Relaxed structures from a DFT study of these cases:
- an O vacancy near the interface of amorphous Al2O3 on amorphous InGaZn4O7
- an O vacancy with added 2 H near the interface of amorphous Al2O3 on amorphous InGaZn4O7

They can include metastable forms and reference structures, such as a clean host or a free molecule. Learned potentials proposed many of the starting structures, and made any amorphous part.

A periodic cell (Al52Ga11H2In11O154Zn44), relaxed in r2SCAN:
274
Lattice="11 0 0 0 11 0 0 0 25.5228" pbc="T T T"
Al 3.576 1.325 0.049
Zn 3.524 4.354 0.085
Zn 0.517 1.32 0.225
O 5.472 3.873 0.173
O 8.535 7.734 0.184
Al 10.633 4.576 0.348
Zn 2.27 6.899 0.287
Zn 5.03 8.614 0.369
Ga 6.605 0.463 0.493
Zn 10.484 7.896 0.54
O 6.961 9.697 0.576
In 7.482 5.785 0.679
O 3.136 8.797 0.772
Zn 8.592 2.238 1.412
O 2.914 5.58 1.447
O 5.9 7.186 1.411
O 3.909 1.831 1.706
O 10.395 1.518 1.852
O 7.709 3.881 2.03
O 6.83 1.323 2.099
O 10.787 4.448 2.14
In 7.694 8.412 2.127
O 0.741 7.601 2.194
In 5.648 3.13 2.278
Zn 4.389 6.489 2.401
O 8.437 6.495 2.542
Zn 1.27 5.722 2.581
Zn 2.294 8.854 2.599
Zn 10.706 10.862 2.844
O 9.499 9.345 2.939
Ga 3.023 0.902 3.073
O 1.647 10.633 3.06
Zn 0.311 2.747 3.177
O 4.758 4.785 3.289
In 8.932 4.723 3.557
O 3.693 7.878 3.62
O 6.912 9.574 3.64
Zn 10.462 7.754 3.744
Zn 6.326 0.539 3.795
O 2.132 2.403 3.789
O 4.406 10.901 3.756
O 5.383 2.406 4.424
O 1.903 5.456 4.439
Zn 5.164 8.98 4.385
Ga 8.616 9.993 4.591
O 10.206 3.313 4.735
In 3.347 3.827 4.699
Zn 5.659 5.675 4.749
O 10.283 0.11 4.842
O 9.855 6.175 4.927
O 7.459 4.878 5.109
Zn 2.506 7.303 5.101
O 0.832 8.366 5.052
O 7.668 0.437 5.339
Zn 1.069 10.335 5.307
O 6.258 7.353 5.351
Zn 4.44 0.702 5.589
O 8.905 8.491 5.615
Ga 8.052 6.781 5.678
In 0.331 4.879 5.753
Zn 9.466 1.593 5.903
O 2.587 0.398 6.039
O 4.648 4.597 6.113
In 6.465 3.224 6.15
O 5.063 9.796 6.211
O 1.822 3.636 6.662
O 3.326 7.741 6.786
Zn 1.589 1.685 6.943
In 10.701 8.199 6.915
Zn 6.668 10.812 6.924
O 5.487 1.502 7.079
O 8.248 2.506 7.143
Zn 5.357 8.059 7.06
H 8.037 6.5 7.254
Zn 3.099 9.723 7.272
O 0.669 6.259 7.389
O 1.062 9.721 7.419
O 10.8 1.507 7.577
H 8.776 4.487 7.592
Zn 4.733 5.13 7.976
O 6.363 4.136 8.249
Zn 2.455 6.894 8.236
Ga 2.045 3.863 8.512
O 9.09 4.697 8.488
O 5.556 6.836 8.504
O 6.968 9.764 8.481
Zn 4.3 1.235 8.58
Zn 9.925 2.827 8.64
Zn 0.218 10.906 8.667
Zn 7.06 2.391 8.757
Zn 7.307 5.777 8.783
In 8.692 8.652 8.842
O 2.636 2.163 8.901
O 4.004 10.347 8.912
Zn 10.607 5.811 8.982
O 3.161 5.166 9.13
O 0.485 4.001 9.485
O 9.666 10.326 9.774
O 5.772 1.476 9.921
O 2.479 7.771 9.905
O 8.672 2.227 10.105
Zn 5.873 10.298 10.058
O 7.711 7.175 10.165
O 1.304 0.036 10.292
Zn 5.672 7.42 10.337
O 10.625 6.997 10.45
In 2.981 9.689 10.645
Ga 8.673 0.479 10.849
In 2.213 1.78 11.006
Zn 3.573 5.167 11.185
Ga 1.261 7.313 11.172
O 4.904 8.932 11.253
Ga 5.418 2.449 11.417
Ga 8.372 3.513 11.432
O 6.607 3.903 11.399
Zn 0.461 4.452 11.437
Zn 10.906 10.085 11.427
O 7.218 10.629 11.453
O 3.759 3.248 11.559
Zn 8.994 7.071 11.639
O 9.557 4.857 11.693
O 3.592 0.396 11.809
O 5.043 6.23 11.869
O 1.815 5.767 12.099
O 1.288 8.898 12.086
O 9.902 0.534 12.211
O 0.799 2.718 12.233
O 9.42 8.722 12.631
Zn 6.465 5.341 12.796
O 8.447 2.554 13.036
Zn 4.78 7.901 12.957
Zn 7.778 9.678 13.027
O 5.638 1.657 13.183
Ga 10.256 2.039 13.227
Al 4.152 0.535 13.444
O 8.044 6.284 13.527
Zn 9.717 5.356 13.691
Zn 0.03 8.627 13.675
O 3.062 7.538 13.875
Al 2.053 6.075 14.037
Zn 4.325 3.268 14.06
O 6.394 8.365 14.09
Ga 7.062 2.403 14.226
Zn 1.64 2.686 14.181
O 0.24 6.692 14.18
O 3.225 1.641 14.346
O 6.205 4.106 14.349
O 2.755 4.425 14.255
O 4.252 9.977 14.336
O 10.49 3.778 14.365
O 0.235 1.303 14.531
O 7.219 10.69 14.633
Al 7.61 7.328 14.934
Al 2.878 8.92 14.947
O 1.255 9.637 14.855
Al 5.812 9.773 15.263
Al 0.381 10.995 15.606
O 7.785 1.898 15.842
O 9.095 7.82 15.807
Al 8.131 0.191 16.028
O 4.34 5.708 16.017
O 1.807 6.021 15.962
Al 0.166 6.736 16.021
O 9.714 10.425 15.975
Al 10.746 3.787 16.095
Al 5.896 4.805 16.065
O 4.603 3.256 16.159
Al 2.965 4.442 16.155
O 6.829 6.399 16.19
O 1.482 3.267 16.259
O 5.321 0.166 16.566
O 10.103 5.432 16.574
O 3.19 8.413 16.598
O 6.381 8.911 16.706
O 7.381 4.182 16.996
Al 9.732 8.96 16.977
O 0.893 0.524 17.122
Al 4.83 1.79 17.117
O 0.337 8.198 17.065
O 9.843 2.891 17.246
Al 3.507 6.502 17.416
Al 1.603 2.005 17.538
Al 8.556 5.38 17.539
Al 7.946 2.568 17.567
O 7.722 -0.001 17.758
Al 6.413 7.463 17.789
Al 1.923 8.655 17.837
O 3.273 1.541 17.943
O 3.05 4.733 17.934
Al 6.061 10.251 17.997
O 6.153 2.345 18.223
O 5.025 6.542 18.43
O 7.779 6.612 18.555
O 2.41 7.195 18.633
O 9.465 9.416 18.673
O 1.083 2.943 18.932
O 2.217 10.027 18.857
O 8.782 1.902 19.1
Al 10.194 3.077 19.107
O 9.152 4.574 19.093
O 5.94 8.814 19.077
O 5.07 0.143 19.34
Al 8.923 0.135 19.255
Al 3.308 0.352 19.266
Al 2.486 4.188 19.491
Al 5.711 3.095 19.737
O 3.911 3.097 20.11
O 6.432 4.69 20.056
O 1.102 5.29 20.069
Al 5.165 5.926 20.084
Al 9.977 8.489 20.071
Al 8.158 5.614 20.154
O 0.704 8.403 20.152
O 10.647 0.245 20.27
Al 1.991 6.954 20.339
Al 1.155 10.137 20.431
O 9.317 6.975 20.472
O 3.541 5.569 20.637
Al 5.002 8.638 20.573
O 7.727 10.802 20.561
O 2.411 0.422 20.803
Al 6.081 0.343 20.891
O 10.509 3.028 20.946
O 3.272 8.325 20.983
O 5.876 2.071 21.165
O 5.819 7.154 21.195
Al 0.538 4.366 21.435
O 9.479 9.172 21.644
Al 10.71 1.426 21.677
O 5.254 9.977 21.663
Al 4.218 2.622 21.857
O 8.331 5.536 22.025
O 2.151 3.759 22.061
O 1.792 6.618 22.144
Al 8.987 7.287 22.193
Al 8.375 10.472 22.233
O 0.908 10.059 22.376
O 9.197 1.122 22.523
Al 3.245 5.326 22.522
Al 2.309 0.312 22.598
O 3.923 1.138 22.779
O 4.672 4.076 22.819
Al 2.931 8.062 22.75
O 1.029 1.611 22.945
O 6.796 0.314 22.982
O 10.746 4.804 22.977
O 7.594 7.921 23.017
Al 5.932 7.211 23.093
O 4.166 6.821 23.169
O 10.391 7.479 23.275
O 7.508 3.369 23.404
Al 8.906 4.578 23.352
Al 10.578 9.29 23.402
Al 5.026 10.543 23.391
Al 7.858 1.65 23.546
O 3.215 9.833 23.494
Al 0.762 6.35 23.667
Al 1.603 3.254 23.79
O 8.925 9.935 23.899
Al 5.993 4.203 24.008
O 2.243 5.088 24.111
O 5.708 8.856 24.09
O 6.489 5.865 24.211
O 1.881 7.86 24.21
Al 7.678 8.862 24.571
O 2.982 2.719 24.767
Al 2.064 9.551 25.017
O 5.003 0.39 25.082
O 0.354 3.15 25.123
O 9.028 4.735 25.128
O 0.248 9.514 25.114
O 7.981 1.437 25.265
O 2.13 0.302 25.504
O 0.312 6.147 25.452

A periodic cell (Al52Ga11H2In11O154Zn44, charge +4), relaxed in r2SCAN:
274
Lattice="11 0 0 0 11 0 0 0 25.5228" pbc="T T T"
Al 3.639 1.337 0.038
Zn 3.619 4.391 0.007
O 2.205 0.301 0.052
Zn 0.565 1.304 0.139
O 5.61 3.961 0.136
Al 10.665 4.585 0.325
Zn 2.354 6.885 0.258
O 8.559 7.652 0.295
Zn 10.559 7.895 0.381
Zn 5.099 8.621 0.377
Ga 6.677 0.486 0.506
In 7.382 5.72 0.482
O 7.022 9.709 0.622
O 3.225 8.791 0.769
Zn 8.674 2.322 1.369
O 3.052 5.582 1.432
O 6.05 7.154 1.431
O 4.032 1.877 1.696
O 10.469 1.574 1.833
O 7.8 4.052 2.009
O 6.928 1.402 2.12
O 10.818 4.515 2.149
O 0.893 7.58 2.083
In 5.738 3.18 2.211
In 7.761 8.455 2.156
Zn 4.509 6.475 2.393
Zn 1.409 5.701 2.537
Zn 2.407 8.856 2.582
Zn 10.794 10.903 2.757
Ga 3.15 0.927 3.029
O 9.605 9.391 2.969
O 1.762 10.668 3.036
Zn 0.426 2.75 3.138
O 4.936 4.791 3.326
O 8.527 6.829 3.289
Zn 10.607 7.745 3.522
In 9.065 4.735 3.553
O 3.885 7.908 3.592
O 7.063 9.62 3.745
Zn 6.455 0.593 3.823
O 2.238 2.393 3.816
O 4.516 10.948 3.797
O 2.065 5.444 4.409
Zn 5.272 9.047 4.411
O 5.468 2.396 4.563
Ga 8.799 10.056 4.63
O 10.305 3.342 4.705
In 3.507 3.807 4.68
O 10.433 0.15 4.811
Zn 5.802 5.694 4.812
O 1.091 8.45 4.787
Zn 2.713 7.274 5.024
O 10.171 6.325 5.089
Zn 1.262 10.412 5.083
O 7.666 4.94 5.186
Ga 8.234 6.936 5.199
O 7.84 0.511 5.394
O 6.418 7.364 5.451
Zn 4.525 0.716 5.644
In 0.5 4.833 5.717
Zn 9.571 1.637 5.877
O 9.007 8.591 5.868
O 4.753 4.623 6.139
O 2.672 0.305 6.153
In 6.586 3.284 6.2
O 5.178 9.825 6.267
In 10.969 8.012 6.501
O 1.904 3.591 6.659
O 3.397 7.747 6.763
Zn 1.652 1.656 6.947
Zn 6.763 10.816 6.902
H 8.669 5.202 7.144
Zn 5.443 8.046 7.075
O 5.667 1.485 7.24
O 8.4 2.642 7.228
H 8.085 8.941 7.24
Zn 3.099 9.663 7.315
O 0.768 6.246 7.39
O 10.857 1.426 7.532
O 1.015 9.463 7.508
O 8.791 5.951 7.754
Zn 4.699 5.076 8.02
O 7.502 9.279 7.969
Zn 2.512 6.89 8.211
O 6.399 4.16 8.303
Zn 9.888 2.752 8.528
Ga 1.947 3.863 8.509
Zn 4.279 1.226 8.598
O 5.472 6.832 8.556
Zn 0.242 10.815 8.587
Zn 6.991 2.384 8.77
Zn 10.441 5.875 8.817
O 2.602 2.18 8.922
Zn 7.184 5.837 8.888
O 3.989 10.335 8.976
O 3.092 5.133 9.129
O 0.221 4.073 9.27
O 9.663 10.439 9.71
In 8.461 8.775 9.829
O 2.354 7.709 9.896
O 5.745 1.493 10.04
O 8.622 2.308 10.091
O 10.302 7.253 10.154
O 1.271 0.059 10.281
O 7.469 7.069 10.419
Zn 5.401 7.361 10.399
In 2.822 9.603 10.649
Zn 5.443 10.556 10.569
Ga 8.614 0.576 10.786
In 2.227 1.762 11.039
Ga 0.959 7.34 11.011
O 7.323 10.272 11.073
Zn 3.362 5.209 11.221
Zn 0.336 4.385 11.338
O 4.741 8.892 11.341
Ga 8.286 3.587 11.441
O 6.538 4.015 11.368
Ga 5.35 2.591 11.458
O 3.661 3.286 11.53
Zn 10.901 10.288 11.485
O 9.489 4.931 11.648
O 3.664 0.334 11.732
Zn 8.852 6.853 11.833
O 4.859 6.202 11.934
O 1.545 5.803 11.954
O 1.106 8.887 11.986
O 0.63 2.654 12.071
O 9.648 0.489 12.277
O 9.285 8.665 12.469
Zn 6.323 5.38 12.847
O 8.375 2.625 13.015
Zn 7.734 9.659 13.033
O 5.646 1.614 13.11
Zn 4.671 7.854 13.06
Ga 10.162 2.04 13.223
Al 4.137 0.528 13.416
O 7.963 6.227 13.6
Zn 10.896 8.616 13.611
Zn 9.619 5.288 13.829
O 2.899 7.541 13.826
Al 1.879 6.091 14.002
Zn 4.236 3.319 14.114
O 0.08 6.703 14.11
O 6.338 8.356 14.068
O 3.159 1.693 14.155
Ga 6.989 2.417 14.228
Zn 1.546 2.704 14.167
O 2.634 4.455 14.161
O 6.11 4.098 14.333
O 4.178 9.976 14.326
O 0.249 1.21 14.367
O 10.473 3.707 14.351
O 7.15 10.696 14.56
O 1.147 9.595 14.782
Al 2.775 8.908 14.932
Al 7.537 7.34 14.985
Al 5.749 9.778 15.261
Al 0.316 10.975 15.544
O 7.751 1.893 15.801
O 9.086 7.811 15.78
O 1.621 5.984 15.871
O 9.646 10.416 15.915
Al 8.064 0.18 15.993
O 4.243 5.716 15.969
Al 0.011 6.778 15.979
O 4.553 3.248 16.145
Al 10.712 3.786 16.106
Al 2.825 4.513 16.118
Al 5.814 4.799 16.087
O 1.442 3.243 16.22
O 6.728 6.399 16.19
O 5.307 0.164 16.538
O 9.996 5.411 16.49
O 3.13 8.4 16.566
O 6.441 8.923 16.664
O 0.859 0.52 17.037
O 7.332 4.165 16.977
Al 9.689 8.982 16.977
Al 4.806 1.794 17.122
O 0.286 8.204 17.054
O 9.802 2.875 17.233
Al 3.526 6.512 17.44
Al 1.577 1.98 17.513
Al 8.521 5.333 17.549
Al 7.913 2.539 17.56
O 7.706 0.042 17.739
Al 6.412 7.465 17.784
Al 1.876 8.649 17.836
O 3.246 1.525 17.918
O 2.979 4.769 17.885
Al 6.063 10.262 17.985
O 6.129 2.343 18.216
O 5.042 6.503 18.408
O 7.784 6.611 18.526
O 2.417 7.208 18.627
O 9.438 9.443 18.668
O 2.192 10.043 18.828
O 1.059 2.942 18.893
O 5.907 8.808 19.028
O 8.757 1.915 19.115
Al 10.177 3.068 19.113
O 9.163 4.579 19.088
Al 3.303 0.346 19.247
O 5.066 0.133 19.321
Al 8.921 0.152 19.264
Al 2.471 4.185 19.443
Al 5.712 3.109 19.736
O 3.902 3.122 20.062
O 6.452 4.699 20.065
O 1.124 5.278 20.076
Al 5.189 5.937 20.084
O 0.703 8.405 20.125
Al 9.975 8.52 20.066
Al 8.177 5.627 20.15
O 10.658 0.242 20.264
Al 2.001 6.959 20.332
Al 1.173 10.136 20.418
O 9.292 7.016 20.461
O 3.56 5.6 20.627
Al 4.997 8.667 20.553
O 7.731 10.794 20.57
O 2.43 0.436 20.792
Al 6.082 0.354 20.866
O 10.529 3.01 20.954
O 3.271 8.361 20.969
O 5.841 2.069 21.154
O 5.844 7.191 21.168
Al 0.582 4.332 21.429
Al 10.739 1.406 21.683
O 9.516 9.183 21.671
O 5.281 9.987 21.666
Al 4.158 2.631 21.822
O 8.399 5.527 22.015
O 2.204 3.727 22.06
O 1.814 6.636 22.138
Al 9.024 7.282 22.197
Al 8.378 10.458 22.249
O 0.955 10.05 22.358
O 9.238 1.088 22.541
Al 3.283 5.354 22.493
Al 2.343 0.306 22.586
Al 2.943 8.091 22.737
O 3.936 1.153 22.799
O 4.681 4.077 22.777
O 6.828 0.316 23.01
O 1.054 1.596 22.981
O 10.816 4.784 22.98
Al 5.949 7.252 23.044
O 7.64 7.901 23.047
O 4.189 6.86 23.148
Al 8.986 4.541 23.305
O 10.419 7.483 23.308
O 7.566 3.357 23.361
Al 10.607 9.31 23.37
Al 5.069 10.57 23.393
Al 7.903 1.642 23.544
O 3.255 9.847 23.509
Al 0.808 6.35 23.649
Al 1.649 3.261 23.793
Al 6.04 4.184 23.884
O 8.949 9.914 23.936
O 2.301 5.101 24.097
O 6.479 5.859 24.094
O 5.773 8.867 24.113
O 1.912 7.873 24.221
Al 7.711 8.838 24.596
O 3.033 2.74 24.788
Al 2.128 9.561 25.024
O 5.074 0.406 25.104
O 0.403 3.16 25.137
O 9.057 4.732 25.096
O 0.298 9.562 25.097
O 8.033 1.476 25.276
O 0.366 6.133 25.436

A periodic cell (Al52Ga11H2In11O154Zn44, charge +2), relaxed in r2SCAN:
274
Lattice="11 0 0 0 11 0 0 0 25.5228" pbc="T T T"
Al 3.598 1.329 0.026
Zn 3.545 4.386 0.038
O 5.546 3.961 0.14
Zn 0.533 1.33 0.18
Al 10.625 4.588 0.323
Zn 2.281 6.918 0.296
O 8.513 7.614 0.297
Zn 10.519 7.897 0.405
Zn 5.084 8.623 0.391
Ga 6.641 0.467 0.487
In 7.309 5.664 0.484
O 6.983 9.684 0.603
O 3.202 8.804 0.758
Zn 8.592 2.334 1.36
O 2.949 5.588 1.437
O 6.008 7.118 1.469
O 3.935 1.866 1.681
O 10.402 1.625 1.821
O 7.707 4.059 1.985
O 6.848 1.415 2.074
O 10.739 4.537 2.138
O 0.838 7.633 2.087
In 7.732 8.396 2.149
In 5.614 3.168 2.287
Zn 4.405 6.488 2.417
Zn 1.305 5.746 2.576
Zn 2.378 8.907 2.572
Zn 10.764 10.986 2.806
O 9.497 9.508 2.853
Ga 3.03 0.933 3.034
O 1.669 10.651 3.035
Zn 0.358 2.809 3.143
O 4.765 4.805 3.32
O 8.783 6.836 3.38
Zn 10.552 7.951 3.529
In 8.958 4.672 3.574
O 3.724 7.883 3.624
O 6.92 9.552 3.648
Zn 6.302 0.541 3.717
O 4.409 10.9 3.694
O 2.148 2.428 3.763
O 1.879 5.47 4.447
Zn 5.147 9.022 4.386
O 5.276 2.402 4.458
Ga 8.662 10.12 4.518
O 10.259 3.391 4.71
In 3.358 3.827 4.738
O 10.331 0.18 4.806
Zn 5.69 5.674 4.803
O 7.437 4.763 4.997
O 0.791 8.293 4.984
Zn 2.532 7.303 5.114
O 7.679 0.569 5.19
Ga 8.18 6.995 5.211
O 6.372 7.325 5.412
Zn 1.024 10.298 5.367
Zn 4.404 0.749 5.542
O 8.896 8.693 5.678
In 0.38 4.873 5.84
Zn 9.505 1.618 5.894
O 9.689 6.13 5.91
O 2.586 0.367 6.067
O 4.677 4.616 6.136
In 6.494 3.227 6.151
O 5.063 9.85 6.182
O 1.891 3.607 6.649
O 3.418 7.763 6.769
Zn 6.655 10.935 6.785
In 10.702 8.003 6.86
Zn 1.602 1.675 6.973
H 7.894 9.091 6.957
O 5.504 1.511 7.104
Zn 5.5 8.125 7.089
O 8.236 2.414 7.165
Zn 3.122 9.714 7.256
H 9.083 5.227 7.356
O 1.009 9.643 7.367
O 0.878 6.201 7.485
O 10.797 1.547 7.562
O 7.346 9.371 7.741
Zn 4.773 5.151 7.989
Zn 2.586 6.896 8.239
O 6.376 4.11 8.272
O 9.091 4.96 8.308
Zn 9.79 2.962 8.462
Ga 2.05 3.883 8.512
O 5.662 6.833 8.512
Zn 4.276 1.214 8.566
Zn 0.198 10.897 8.601
Zn 7.023 2.358 8.762
O 2.632 2.165 8.901
O 4.043 10.318 8.937
Zn 7.301 5.658 8.984
Zn 10.689 5.834 9.031
In 8.924 8.413 9.036
O 3.214 5.136 9.15
O 0.446 4.003 9.436
O 9.643 10.293 9.699
O 2.45 7.713 9.925
O 5.731 1.501 9.963
O 8.661 2.258 10.054
O 1.28 0.022 10.257
O 7.689 7.14 10.272
Zn 5.658 7.444 10.353
O 10.554 7.087 10.464
Zn 5.536 10.551 10.54
In 2.888 9.632 10.616
Ga 8.672 0.489 10.752
In 2.226 1.751 10.996
Zn 3.545 5.19 11.195
Ga 1.214 7.299 11.199
O 4.818 8.891 11.296
O 7.269 10.51 11.318
Ga 5.414 2.559 11.423
Ga 8.39 3.502 11.432
O 6.637 3.964 11.352
Zn 0.462 4.394 11.417
Zn 10.874 10.082 11.426
O 3.731 3.263 11.563
O 3.682 0.351 11.726
O 9.573 4.852 11.685
Zn 8.965 7.031 11.768
O 5.037 6.222 11.874
O 9.848 0.534 12.148
O 1.769 5.748 12.087
O 1.276 8.908 12.074
O 0.788 2.669 12.2
O 9.437 8.748 12.627
Zn 6.462 5.353 12.809
O 8.434 2.546 13.023
Zn 4.766 7.856 13.001
Zn 7.804 9.703 13.013
O 5.654 1.644 13.13
Ga 10.24 2.006 13.205
Al 4.164 0.523 13.405
O 8.062 6.272 13.536
Zn 9.729 5.316 13.714
Zn 0.028 8.631 13.695
O 3.031 7.526 13.866
Al 2.024 6.064 14.046
Zn 4.301 3.269 14.057
O 6.408 8.364 14.066
O 3.201 1.637 14.239
Ga 7.05 2.388 14.22
Zn 1.607 2.677 14.173
O 2.725 4.414 14.241
O 0.217 6.685 14.164
O 6.19 4.091 14.326
O 4.252 9.971 14.311
O 10.498 3.729 14.355
O 0.231 1.244 14.478
O 7.212 10.707 14.595
Al 7.614 7.331 14.941
Al 2.875 8.913 14.94
O 1.255 9.625 14.858
Al 5.816 9.771 15.24
Al 0.366 10.978 15.602
O 7.779 1.891 15.828
O 9.115 7.793 15.804
O 1.776 6.01 15.949
Al 8.123 0.182 16.013
O 4.322 5.691 15.99
Al 0.133 6.735 16.013
O 9.698 10.403 15.956
O 4.588 3.233 16.131
Al 10.737 3.764 16.093
Al 2.941 4.434 16.141
Al 5.883 4.795 16.053
O 1.472 3.242 16.247
O 6.807 6.392 16.165
O 5.323 0.155 16.542
O 10.088 5.406 16.546
O 3.2 8.402 16.585
O 6.427 8.912 16.673
O 7.369 4.17 16.985
Al 9.726 8.951 16.981
O 0.865 0.52 17.116
Al 4.825 1.779 17.104
O 0.333 8.193 17.062
O 9.829 2.87 17.242
Al 3.508 6.494 17.399
Al 1.593 1.99 17.536
Al 8.557 5.354 17.531
Al 7.933 2.549 17.561
O 7.721 0.012 17.749
Al 6.418 7.454 17.764
Al 1.923 8.645 17.82
O 3.266 1.523 17.92
O 3.043 4.728 17.912
Al 6.069 10.243 17.972
O 6.143 2.335 18.212
O 5.031 6.527 18.401
O 7.783 6.6 18.529
O 2.415 7.189 18.618
O 9.455 9.418 18.671
O 2.214 10.02 18.841
O 1.075 2.937 18.926
O 5.934 8.805 19.041
O 8.767 1.9 19.11
Al 10.184 3.063 19.104
O 9.162 4.57 19.087
Al 3.309 0.341 19.245
O 5.069 0.121 19.32
Al 8.921 0.134 19.253
Al 2.482 4.183 19.465
Al 5.71 3.091 19.727
O 3.904 3.092 20.077
O 6.435 4.686 20.051
O 1.107 5.282 20.063
Al 8.162 5.615 20.134
Al 5.171 5.926 20.058
O 0.702 8.396 20.144
Al 9.976 8.5 20.071
O 10.654 0.231 20.266
Al 1.988 6.953 20.32
Al 1.169 10.128 20.412
O 9.295 6.994 20.463
Al 4.997 8.647 20.54
O 3.547 5.573 20.616
O 7.734 10.785 20.57
O 2.425 0.424 20.79
Al 6.081 0.331 20.855
O 10.503 3.007 20.951
O 3.272 8.338 20.964
O 5.855 2.05 21.149
O 5.83 7.166 21.162
Al 0.55 4.338 21.414
Al 10.721 1.403 21.675
O 9.499 9.168 21.669
O 5.277 9.966 21.659
Al 4.178 2.6 21.817
O 2.165 3.737 22.041
O 8.363 5.512 22.003
O 1.798 6.626 22.128
Al 9.005 7.262 22.193
Al 8.367 10.446 22.249
O 0.935 10.046 22.36
O 9.221 1.078 22.542
Al 3.254 5.33 22.483
Al 2.322 0.301 22.583
Al 2.933 8.068 22.73
O 3.928 1.132 22.787
O 4.655 4.054 22.767
O 6.811 0.295 23.007
O 1.039 1.599 22.957
O 10.778 4.784 22.965
Al 5.927 7.226 23.035
O 7.619 7.877 23.044
O 4.17 6.829 23.136
Al 8.947 4.532 23.3
O 10.401 7.467 23.294
O 7.524 3.342 23.362
Al 10.588 9.29 23.366
Al 5.046 10.546 23.384
Al 7.877 1.629 23.537
O 3.237 9.83 23.491
Al 0.791 6.338 23.647
Al 1.623 3.258 23.776
Al 5.989 4.163 23.896
O 8.925 9.888 23.932
O 2.264 5.088 24.085
O 6.453 5.835 24.084
O 5.741 8.837 24.104
O 1.901 7.857 24.212
Al 7.681 8.815 24.592
O 3.014 2.735 24.758
Al 2.098 9.554 25.003
O 5.033 0.387 25.09
O 0.383 3.171 25.126
O 9.02 4.716 25.086
O 0.272 9.53 25.082
O 8.007 1.45 25.263
O 0.324 6.138 25.429
O 2.152 0.304 25.518
